Relaxed surfaces of OsTi7Al16O40 (Pmm2)

Miller indices refer to the conventional cell with roughly a = 9.7 Å, b = 7.2 Å, c = 9.4 Å. A slab's termination, or an adsorbate's site, needn't be the most stable one. Unless it was free, the lattice is the bulk crystal's, which may come from another functional.

A (101) slab (32 Al, 80 O, 2 Os and 14 Ti atoms, net moment 4 μB), relaxed in r2SCAN with the first 48 atoms held:
128
Lattice="7.2084 0 0 0 13.4644 0 0 0 28.3715" pbc="T T F"
O 1.803 6.461 11.647
O 5.406 6.461 11.647
O 3.604 4.243 11.914
O 0 4.261 11.944
Al 1.828 12.03 12.137
Al 5.381 12.03 12.137
O 1.781 0.531 12.471
O 5.427 0.531 12.471
O 0 12.165 12.547
O 3.604 12.309 12.5
Al 0 0.825 12.877
Al 3.604 0.77 12.861
O 1.829 8.551 13.099
O 5.379 8.551 13.099
O 3.604 6.343 13.377
O 0 6.358 13.38
Al 1.802 6.728 13.616
Al 5.406 6.728 13.616
O 0 2.434 13.713
O 3.604 2.405 13.694
Ti 3.604 4.239 13.749
Ti 0 4.263 13.774
O 1.881 11.29 14.079
O 5.328 11.29 14.079
O 1.807 4.765 14.293
O 5.402 4.765 14.293
O 0 0.237 14.633
Os 0 11.759 14.564
O 3.604 0.217 14.674
Ti 3.604 11.856 14.664
Al 1.828 9.325 14.755
Al 5.381 9.325 14.755
O 0 9.731 14.904
O 3.604 9.68 15.045
O 1.784 7.506 15.275
O 5.424 7.506 15.275
Al 0 1.82 15.512
Al 3.604 1.837 15.507
O 3.604 3.799 15.84
O 1.803 2.066 15.901
O 5.406 2.066 15.901
O 0 3.801 15.855
Al 1.802 4.025 16.233
Al 5.406 4.025 16.233
O 0 11.766 16.507
O 3.604 11.807 16.488
O 1.781 9.596 16.73
O 5.427 9.596 16.73
O 1.915 4.86 7.528
O 5.294 4.86 7.528
Os 0 5.426 7.828
O 0 7.294 7.808
O 3.604 7.33 7.83
O 0 3.351 7.999
Ti 3.604 5.564 8.009
Al 1.815 3.049 8.214
Al 5.393 3.049 8.214
O 3.604 3.197 8.304
O 1.733 1.24 8.432
O 5.476 1.24 8.432
Al 0 8.698 8.905
Al 3.604 8.722 8.905
O 0 10.579 8.986
O 3.604 10.593 8.988
O 1.799 8.923 9.204
O 5.409 8.923 9.204
Al 1.798 10.857 9.538
Al 5.41 10.857 9.538
O 0 5.244 9.759
O 3.604 5.345 9.794
O 1.769 3.195 10.052
O 5.439 3.195 10.052
Ti 1.792 0.934 10.152
Ti 5.417 0.934 10.152
O 1.784 12.542 10.238
O 5.425 12.542 10.238
Al 3.604 3.445 10.278
Al 0 3.44 10.385
O 0 8.013 10.746
O 0 1.505 10.803
O 3.604 1.493 10.758
O 3.604 8.04 10.756
Ti 1.807 8.531 11.289
Ti 5.401 8.531 11.289
O 1.82 10.371 11.325
O 5.388 10.371 11.325
Al 0 6.061 11.383
Al 3.604 6.052 11.434
O 1.806 5.685 17.05
O 5.403 5.685 17.05
Al 0 10.003 17
Al 3.604 9.992 16.958
Ti 1.799 7.521 17.088
Ti 5.409 7.521 17.088
O 0 1.098 17.61
O 3.604 1.099 17.622
O 0 8.022 17.628
O 3.604 8.03 17.614
O 1.804 3.518 18.142
O 5.404 3.518 18.142
Al 0 12.62 18.076
Al 3.604 12.617 18.099
Ti 1.803 1.659 18.236
Ti 5.405 1.659 18.236
O 1.8 12.842 18.32
O 5.408 12.842 18.32
O 3.604 10.688 18.622
O 0 10.698 18.651
Al 1.803 5.201 18.84
Al 5.406 5.201 18.84
O 1.803 7.146 19.176
O 5.405 7.146 19.176
O 0 5.482 19.392
O 3.604 5.482 19.391
Al 0 7.359 19.481
Al 3.604 7.36 19.475
O 1.801 1.345 19.952
O 5.407 1.345 19.952
O 3.604 12.776 20.128
O 0 12.777 20.151
Al 1.799 12.992 20.161
Al 5.409 12.992 20.161
Ti 3.604 10.547 20.408
Ti 0 10.55 20.43
O 3.604 8.779 20.546
O 0 8.778 20.555
O 1.807 11.181 20.89
O 5.401 11.181 20.89
